Relaxed surfaces of Na3Se3Br9Bi4Ca12 (Pm-3n)

Miller indices refer to the conventional cell with roughly a = 12.1 Å. A slab's termination, or an adsorbate's site, needn't be the most stable one. Unless it was free, the lattice is the bulk crystal's, which may come from another functional.

A (100) slab (8 Bi, 18 Br, 24 Ca, 6 Na and 6 Se atoms), relaxed in r2SCAN with the first 31 atoms held:
62
Lattice="12.3734 0 0 0 12.3734 0 0 0 24.4648" pbc="T T F"
Na 0 0 10.768
Se 3.093 0 10.768
Na 6.187 0 10.768
Se 9.28 0 10.768
Ca 3.154 2.929 10.768
Ca 9.219 2.929 10.768
Br 6.187 3.009 10.768
Br 0 3.093 10.768
Na 0 6.187 10.768
Br 3.009 6.187 10.768
Br 9.364 6.187 10.768
Br 0 9.28 10.768
Ca 3.154 9.445 10.768
Br 6.187 9.364 10.768
Ca 9.219 9.445 10.768
Ca 3.032 0 13.697
Ca 9.341 0 13.697
Br 0 0 13.778
Ca 2.929 6.187 13.8
Ca 9.445 6.187 13.8
Br 6.187 0 13.861
Bi 3.093 3.093 13.861
Bi 9.28 3.093 13.861
Ca 0 3.258 13.923
Se 0 6.187 13.861
Br 6.187 6.187 13.945
Ca 0 9.115 13.923
Bi 3.093 9.28 13.861
Bi 9.28 9.28 13.861
Ca 6.187 3.154 14.026
Ca 6.187 9.219 14.026
Bi 3.109 3.084 7.532
Bi 9.265 3.084 7.532
Bi 3.109 9.289 7.532
Bi 9.265 9.289 7.532
Ca 0 3.303 7.721
Ca 0 9.07 7.721
Br 0 0 7.826
Br 6.187 0 7.815
Ca 6.187 3.199 7.766
Ca 2.926 6.187 7.788
Br 6.187 6.187 7.783
Ca 9.448 6.187 7.788
Ca 6.187 9.174 7.766
Ca 3.074 0 7.881
Ca 9.299 0 7.881
Se 0 6.187 7.866
Na 0 6.187 16.724
Na 6.187 0 16.866
Ca 3.31 3.037 16.857
Ca 9.063 3.037 16.857
Na 6.187 6.187 16.888
Ca 3.31 9.336 16.857
Ca 9.063 9.336 16.857
Br 3.216 0 16.963
Br 9.158 0 16.963
Se 6.187 3.115 17.006
Br 0 3.273 17.024
Br 3.086 6.187 17.036
Br 9.287 6.187 17.036
Br 0 9.101 17.024
Se 6.187 9.258 17.006

A (110) slab (16 Bi, 36 Br, 48 Ca, 12 Na and 12 Se atoms), relaxed in r2SCAN:
124
Lattice="12.3734 0 0 0 17.4986 0 0 0 32.5186" pbc="T T F"
Bi 3.08 13.074 7.254
Bi 9.293 13.074 7.254
Br 2.838 0.42 7.612
Br 9.536 0.42 7.612
Na 0 0.014 7.775
Ca 0 13.125 7.809
Ca 6.187 13.067 7.769
Ca 2.953 15.446 9.277
Ca 9.421 15.446 9.277
Br 0 6.522 9.733
Br 6.187 6.5 9.696
Ca 3.295 11.276 9.743
Ca 9.079 11.276 9.743
Se 0 15.33 9.709
Br 6.187 15.348 9.737
Br 0 2.193 9.826
Ca 3.16 2.045 9.902
Ca 9.213 2.045 9.902
Br 6.187 2.124 9.861
Br 0 11.034 9.91
Se 6.187 11.148 9.928
Ca 3.078 6.455 9.986
Ca 9.296 6.455 9.986
Se 3.094 4.309 11.749
Se 9.28 4.309 11.749
Ca 6.187 8.946 11.701
Na 0 4.343 11.826
Na 6.187 4.326 11.806
Bi 3.092 8.798 11.798
Bi 9.281 8.798 11.798
Ca 0 17.284 11.821
Na 0 13.2 11.926
Bi 3.091 17.333 11.922
Bi 9.282 17.333 11.922
Ca 0 8.914 11.955
Na 6.187 13.222 11.967
Ca 6.187 17.288 11.981
Br 3.064 13.113 12.088
Br 9.31 13.113 12.088
Ca 3.029 2.2 13.92
Ca 9.345 2.2 13.92
Br 6.187 6.448 13.944
Ca 3.169 6.461 13.923
Ca 9.204 6.461 13.923
Br 6.187 2.148 14.048
Br 0 2.226 13.982
Br 0 6.53 13.997
Se 0 10.889 14.124
Ca 2.941 10.899 14.132
Br 6.187 10.934 14.087
Ca 9.432 10.899 14.132
Br 0 15.231 14.116
Ca 3.253 15.284 14.2
Se 6.187 15.285 14.17
Ca 9.121 15.284 14.2
Bi 3.094 4.319 16.146
Bi 9.279 4.319 16.146
Na 0 8.715 16.237
Br 3.029 8.686 16.186
Br 9.345 8.686 16.186
Ca 0 13.003 16.155
Ca 6.187 13.127 16.153
Br 3.158 17.435 16.333
Br 9.215 17.435 16.333
Na 6.187 17.465 16.281
Ca 6.187 4.254 16.364
Ca 0 4.378 16.366
Bi 3.093 13.069 16.372
Bi 9.281 13.069 16.372
Se 0 6.536 18.349
Ca 2.934 6.535 18.318
Ca 9.439 6.535 18.318
Ca 3.246 2.149 18.386
Se 6.187 2.14 18.395
Ca 9.128 2.149 18.386
Br 0 2.185 18.432
Br 6.187 6.482 18.403
Br 0 10.897 18.471
Br 6.187 10.976 18.537
Br 6.187 15.279 18.522
Ca 3.158 10.949 18.599
Ca 9.215 10.949 18.599
Br 0 15.198 18.575
Ca 3.017 15.21 18.596
Ca 9.356 15.21 18.596
Br 3.123 4.364 20.431
Br 9.251 4.364 20.431
Ca 0 8.538 20.538
Ca 6.187 0.165 20.564
Na 0 4.473 20.551
Na 6.187 4.45 20.593
Bi 3.096 8.584 20.597
Bi 9.278 8.584 20.597
Bi 3.094 0.049 20.721
Bi 9.279 0.049 20.721
Ca 6.187 8.534 20.698
Na 0 13.075 20.713
Na 6.187 13.093 20.693
Ca 0 0.197 20.818
Se 3.093 13.058 20.77
Se 9.28 13.058 20.77
Ca 3.109 15.205 22.532
Ca 9.264 15.205 22.532
Br 6.187 2.285 22.609
Se 0 2.398 22.591
Ca 3.026 10.795 22.617
Ca 9.347 10.795 22.617
Br 0 10.873 22.657
Br 6.187 10.943 22.692
Ca 2.892 2.526 22.775
Ca 9.481 2.526 22.775
Br 0 6.599 22.781
Se 6.187 6.581 22.81
Br 0 15.249 22.822
Br 6.187 15.271 22.786
Ca 3.234 6.696 23.241
Ca 9.139 6.696 23.241
Ca 0 4.317 24.75
Ca 6.187 4.376 24.71
Na 6.187 8.764 24.744
Br 3.349 9.169 24.907
Br 9.025 9.169 24.907
Bi 3.106 4.324 25.265
Bi 9.267 4.324 25.265

A (210) slab (16 Bi, 36 Br, 48 Ca, 12 Na and 12 Se atoms), relaxed in r2SCAN with the first 51 atoms held:
124
Lattice="12.3734 0 0 0 27.6678 0 0 0 28.8539" pbc="T T F"
Ca 3.032 2.619 11.734
Ca 9.341 2.619 11.734
Ca 6.187 9.564 11.788
Ca 0 9.703 11.835
Na 0 0 13.044
Se 3.093 0 13.044
Na 6.187 0 13.044
Se 9.28 0 13.044
Ca 3.258 6.89 12.989
Se 6.187 6.917 13.044
Ca 9.115 6.89 12.989
Na 0 13.834 13.044
Br 3.009 13.834 13.044
Br 9.364 13.834 13.044
Br 0 20.713 12.969
Se 6.187 20.751 13.044
Br 0 6.954 13.119
Ca 3.258 20.778 13.098
Ca 9.115 20.778 13.098
Ca 0 17.965 14.252
Ca 6.187 18.104 14.299
Bi 3.093 4.15 14.427
Bi 9.28 4.15 14.427
Ca 6.187 4.325 14.408
Se 0 11.067 14.427
Ca 2.929 11.122 14.4
Ca 9.445 11.122 14.4
Bi 3.093 17.984 14.427
Bi 9.28 17.984 14.427
Br 6.187 24.901 14.427
Br 0 24.976 14.389
Ca 3.032 25.048 14.353
Ca 9.341 25.048 14.353
Ca 0 4.278 14.547
Br 6.187 10.992 14.464
Ca 3.154 1.31 15.663
Br 6.187 1.346 15.735
Ca 9.219 1.31 15.663
Br 0 1.383 15.81
Na 0 8.3 15.81
Br 3.093 8.3 15.81
Na 6.187 8.3 15.81
Br 9.28 8.3 15.81
Br 0 15.217 15.81
Br 3.177 22.134 15.81
Na 6.187 22.134 15.81
Br 9.196 22.134 15.81
Br 6.187 15.255 15.885
Ca 3.154 15.291 15.958
Ca 9.219 15.291 15.958
Ca 0 12.322 17.074
Br 2.875 24.865 7.838
Br 9.499 24.865 7.838
Na 0 24.597 7.919
Br 6.187 21.935 8.948
Se 0 21.945 8.974
Ca 2.883 22.141 9.016
Ca 9.49 22.141 9.016
Br 3.127 19.38 10.247
Br 9.247 19.38 10.247
Na 0 19.276 10.367
Br 0 26.249 10.364
Br 6.187 26.173 10.402
Na 6.187 19.411 10.493
Ca 3.162 26.16 10.476
Ca 9.211 26.16 10.476
Br 0 2.613 11.446
Br 6.187 2.578 11.491
Bi 3.08 9.661 11.486
Bi 9.293 9.661 11.486
Se 0 16.607 11.636
Br 6.187 16.734 11.573
Ca 0 23.328 11.593
Ca 6.187 23.304 11.638
Bi 3.087 23.47 11.729
Bi 9.286 23.47 11.729
Ca 2.883 16.426 11.834
Ca 9.49 16.426 11.834
Br 6.187 5.536 17.078
Se 0 5.635 17.058
Ca 0 26.225 17.13
Ca 6.187 12.204 17.174
Bi 3.099 12.432 17.176
Bi 9.274 12.432 17.176
Br 0 19.284 17.179
Br 6.187 19.35 17.181
Ca 6.187 26.104 17.213
Ca 2.887 5.798 17.286
Ca 9.486 5.798 17.286
Ca 3.059 19.297 17.309
Ca 9.315 19.297 17.309
Bi 3.082 26.398 17.298
Bi 9.292 26.398 17.298
Br 0 23.514 18.425
Ca 3.264 23.538 18.41
Se 6.187 23.467 18.386
Ca 9.11 23.538 18.41
Br 0 9.722 18.549
Se 6.187 9.686 18.566
Na 0 16.535 18.623
Na 6.187 16.538 18.619
Se 3.095 16.615 18.672
Se 9.278 16.615 18.672
Ca 3.225 9.667 18.93
Ca 9.148 9.667 18.93
Ca 0 6.906 19.687
Ca 6.187 7 19.692
Ca 0 20.848 19.737
Ca 3.042 13.831 19.791
Ca 9.331 13.831 19.791
Ca 6.187 20.959 19.788
Br 0 13.936 19.882
Br 6.187 13.965 19.937
Bi 3.072 20.972 20.122
Bi 9.302 20.972 20.122
Bi 3.102 6.789 20.194
Bi 9.271 6.789 20.194
Ca 3.101 18.148 21
Ca 9.272 18.148 21
Na 6.187 11.16 21.055
Br 0 18.093 21.244
Br 6.187 18.117 21.242
Br 3.351 11.504 21.357
Br 9.022 11.504 21.357

A (310) slab (24 Bi, 54 Br, 72 Ca, 18 Na and 18 Se atoms), relaxed in r2SCAN with the first 78 atoms held:
186
Lattice="12.3734 0 0 0 39.1281 0 0 0 28.7341" pbc="T T F"
Ca 0 27.396 12.245
Ca 6.187 27.527 12.31
Bi 3.093 7.826 12.42
Bi 9.28 7.826 12.42
Na 0 17.608 12.42
Br 3.093 17.608 12.42
Na 6.187 17.608 12.42
Br 9.28 17.608 12.42
Bi 3.093 27.39 12.42
Bi 9.28 27.39 12.42
Na 0 37.172 12.42
Se 3.093 37.172 12.42
Na 6.187 37.172 12.42
Se 9.28 37.172 12.42
Ca 6.187 7.689 12.53
Ca 0 7.82 12.596
Ca 3.258 4.872 13.341
Ca 9.115 4.872 13.341
Ca 3.032 34.393 13.346
Ca 9.341 34.393 13.346
Se 6.187 4.891 13.399
Ca 2.929 14.615 13.418
Ca 9.445 14.615 13.418
Se 0 14.673 13.399
Br 6.187 14.753 13.372
Br 0 24.455 13.399
Br 6.187 34.237 13.399
Br 0 34.317 13.372
Br 0 4.918 13.478
Br 6.187 24.482 13.478
Ca 3.154 24.507 13.555
Ca 9.219 24.507 13.555
Ca 0 21.41 14.24
Bi 3.093 1.956 14.377
Bi 9.28 1.956 14.377
Ca 6.187 2.132 14.383
Na 0 11.738 14.377
Br 3.009 11.738 14.377
Br 9.364 11.738 14.377
Ca 6.187 21.345 14.371
Bi 3.093 21.52 14.377
Bi 9.28 21.52 14.377
Br 3.177 31.302 14.377
Na 6.187 31.302 14.377
Br 9.196 31.302 14.377
Ca 0 2.066 14.514
Ca 3.154 38.098 15.199
Ca 9.219 38.098 15.199
Ca 2.929 8.862 15.336
Ca 9.445 8.862 15.336
Br 0 18.559 15.275
Br 6.187 38.123 15.275
Br 6.187 8.724 15.381
Se 0 8.804 15.355
Ca 3.258 18.605 15.413
Se 6.187 18.586 15.355
Ca 9.115 18.605 15.413
Ca 3.032 28.212 15.407
Ca 9.341 28.212 15.407
Br 0 28.288 15.381
Br 6.187 28.368 15.355
Br 0 38.15 15.355
Ca 0 15.657 16.158
Ca 6.187 15.788 16.223
Na 0 5.869 16.333
Br 3.093 5.869 16.333
Na 6.187 5.869 16.333
Br 9.28 5.869 16.333
Bi 3.093 15.651 16.333
Bi 9.28 15.651 16.333
Na 0 25.433 16.333
Se 3.093 25.433 16.333
Na 6.187 25.433 16.333
Se 9.28 25.433 16.333
Bi 3.093 35.215 16.333
Bi 9.28 35.215 16.333
Ca 6.187 35.078 16.443
Ca 0 35.209 16.509
Se 0 31.806 7.54
Br 6.187 31.865 7.495
Ca 2.799 31.759 7.685
Ca 9.575 31.759 7.685
Bi 3.078 19.589 8.277
Bi 9.295 19.589 8.277
Br 3.162 29.073 8.503
Br 9.211 29.073 8.503
Ca 6.187 19.269 8.692
Na 0 29.101 8.679
Ca 0 19.33 8.781
Na 6.187 29.27 8.836
Ca 3.295 16.657 9.496
Ca 9.079 16.657 9.496
Se 0 26.348 9.5
Br 6.187 26.484 9.48
Br 0 36.115 9.483
Br 6.187 36.072 9.512
Ca 2.875 26.196 9.641
Ca 9.499 26.196 9.641
Br 0 16.56 9.666
Se 6.187 16.615 9.702
Ca 3.097 36.172 9.88
Ca 9.276 36.172 9.88
Ca 0 33.129 10.226
Bi 3.084 13.622 10.332
Bi 9.29 13.622 10.332
Bi 3.094 33.201 10.326
Bi 9.279 33.201 10.326
Br 3.356 3.538 10.435
Br 9.017 3.538 10.435
Ca 6.187 33.065 10.386
Ca 6.187 13.84 10.541
Na 0 23.319 10.47
Ca 0 13.704 10.684
Br 2.998 23.582 10.679
Br 9.375 23.582 10.679
Na 6.187 3.722 10.779
Ca 2.96 20.509 11.222
Ca 9.413 20.509 11.222
Br 0 0.768 11.401
Br 6.187 0.762 11.359
Br 0 30.324 11.449
Br 6.187 10.727 11.465
Ca 3.197 10.787 11.543
Ca 9.176 10.787 11.543
Br 6.187 20.524 11.55
Se 0 20.557 11.498
Se 6.187 30.366 11.518
Ca 3.023 1.011 11.598
Ca 9.35 1.011 11.598
Br 0 10.756 11.562
Ca 3.246 30.335 11.611
Ca 9.128 30.335 11.611
Se 6.187 32.238 17.149
Br 6.187 2.946 17.234
Se 0 3.036 17.239
Ca 3.023 22.489 17.157
Ca 9.35 22.489 17.157
Ca 3.27 32.309 17.165
Ca 9.103 32.309 17.165
Br 0 12.755 17.288
Br 6.187 12.84 17.317
Br 0 22.616 17.32
Br 0 32.303 17.34
Ca 3.17 12.755 17.438
Ca 9.203 12.755 17.438
Br 6.187 22.536 17.421
Ca 2.955 2.747 17.557
Ca 9.418 2.747 17.557
Br 2.807 39.004 17.975
Br 9.566 39.004 17.975
Ca 0 9.661 18.126
Na 6.187 19.518 18.05
Ca 0 29.478 18.13
Ca 6.187 29.574 18.142
Na 0 0.343 18.18
Ca 6.187 9.511 18.351
Bi 3.089 9.772 18.426
Bi 9.284 9.772 18.426
Br 3.255 19.686 18.37
Br 9.118 19.686 18.37
Bi 3.076 29.484 18.447
Bi 9.297 29.484 18.447
Ca 3.103 26.581 18.899
Ca 9.27 26.581 18.899
Se 6.187 6.802 19.106
Br 0 6.921 19.14
Ca 3.294 6.608 19.199
Ca 9.079 6.608 19.199
Ca 3.023 16.559 19.185
Ca 9.351 16.559 19.185
Br 0 16.691 19.248
Br 0 26.456 19.173
Br 6.187 26.454 19.161
Br 6.187 16.814 19.316
Ca 0 4.076 19.977
Ca 6.187 4.067 20.068
Na 0 13.834 20.105
Na 6.187 13.836 20.106
Se 3.107 13.947 20.212
Se 9.267 13.947 20.212
Bi 3.073 3.828 20.517
Bi 9.3 3.828 20.517
Ca 3.079 11.309 21.01
Ca 9.294 11.309 21.01
Br 6.187 11.129 21.289
Br 0 11.163 21.316

A (100) slab (16 Bi, 36 Br, 48 Ca, 12 Na and 12 Se atoms), relaxed in r2SCAN:
124
Lattice="12.3734 0 0 0 24.7468 0 0 0 27.3934" pbc="T T F"
Br 3.347 24.351 7.336
Br 9.026 24.351 7.336
Br 6.187 15.645 7.421
Br 0 15.669 7.445
Se 3.091 18.686 7.52
Se 9.282 18.686 7.52
Ca 3.07 15.965 7.616
Ca 9.303 15.965 7.616
Na 0 18.661 7.645
Br 6.187 21.535 7.564
Br 0 21.578 7.633
Na 6.187 18.619 7.65
Ca 3.034 21.528 7.697
Ca 9.339 21.528 7.697
Na 6.187 24.501 7.707
Ca 3.245 0.071 10.273
Ca 9.129 0.071 10.273
Bi 3.083 9.24 10.328
Bi 9.291 9.24 10.328
Bi 3.093 3.16 10.391
Bi 9.28 3.16 10.391
Ca 3.168 18.585 10.493
Ca 9.206 18.585 10.493
Br 0 0.032 10.625
Se 6.187 0.043 10.594
Ca 6.187 15.196 10.57
Bi 3.091 15.4 10.571
Bi 9.282 15.4 10.571
Br 0 18.529 10.641
Br 6.187 18.53 10.604
Ca 0 15.353 10.749
Bi 3.097 21.683 10.724
Bi 9.277 21.683 10.724
Ca 6.187 21.844 10.677
Ca 6.187 3.018 10.82
Ca 0 3.115 10.844
Br 0 6.192 10.8
Ca 3.191 6.191 10.784
Br 6.187 6.206 10.835
Ca 9.183 6.191 10.784
Ca 0 9.265 10.841
Ca 6.187 9.385 10.764
Ca 3.307 12.269 10.809
Se 6.187 12.324 10.842
Ca 9.067 12.269 10.809
Br 0 12.352 10.764
Ca 0 21.761 10.767
Br 3.07 0.006 13.628
Br 9.303 0.006 13.628
Ca 2.941 3.09 13.597
Ca 9.433 3.09 13.597
Ca 2.933 9.242 13.567
Ca 9.44 9.242 13.567
Br 6.187 15.395 13.623
Br 3.022 18.53 13.612
Br 9.352 18.53 13.612
Na 0 18.555 13.645
Na 0 24.736 13.624
Na 6.187 24.735 13.588
Se 0 3.073 13.741
Na 0 6.182 13.748
Se 0 9.284 13.713
Br 6.187 9.33 13.723
Se 0 15.447 13.653
Se 0 21.658 13.681
Br 6.187 21.704 13.67
Br 6.187 3.022 13.77
Br 3.022 6.157 13.782
Br 9.352 6.157 13.782
Na 0 12.363 13.769
Br 3.07 12.379 13.766
Na 6.187 12.362 13.805
Br 9.303 12.379 13.766
Ca 2.941 15.463 13.796
Ca 9.433 15.463 13.796
Ca 2.933 21.615 13.826
Ca 9.44 21.615 13.826
Ca 0 15.489 16.549
Ca 0 2.98 16.644
Ca 0 9.387 16.627
Ca 6.187 15.392 16.573
Br 0 18.566 16.593
Ca 3.191 18.565 16.609
Br 6.187 18.58 16.559
Ca 9.183 18.565 16.609
Ca 0 21.638 16.553
Ca 6.187 21.758 16.63
Ca 3.307 24.643 16.584
Ca 9.067 24.643 16.584
Br 0 24.725 16.63
Se 6.187 24.697 16.552
Bi 3.097 9.31 16.67
Bi 9.277 9.31 16.67
Ca 6.187 9.471 16.716
Ca 6.187 2.823 16.824
Bi 3.091 3.027 16.822
Bi 9.282 3.027 16.822
Br 0 6.156 16.753
Br 6.187 6.156 16.789
Br 0 12.405 16.768
Se 6.187 12.416 16.799
Ca 3.168 6.212 16.9
Ca 9.206 6.212 16.9
Bi 3.093 15.533 17.003
Bi 9.28 15.533 17.003
Ca 3.245 12.444 17.12
Ca 9.129 12.444 17.12
Bi 3.083 21.613 17.066
Bi 9.291 21.613 17.066
Na 6.187 6.245 19.743
Na 0 6.288 19.749
Ca 3.034 9.155 19.697
Ca 9.339 9.155 19.697
Na 6.187 12.128 19.686
Ca 3.07 3.592 19.777
Ca 9.303 3.592 19.777
Br 0 9.204 19.76
Br 6.187 9.162 19.829
Br 0 3.295 19.949
Se 3.091 6.312 19.873
Se 9.282 6.312 19.873
Br 6.187 3.271 19.973
Br 3.347 11.978 20.057
Br 9.026 11.978 20.057
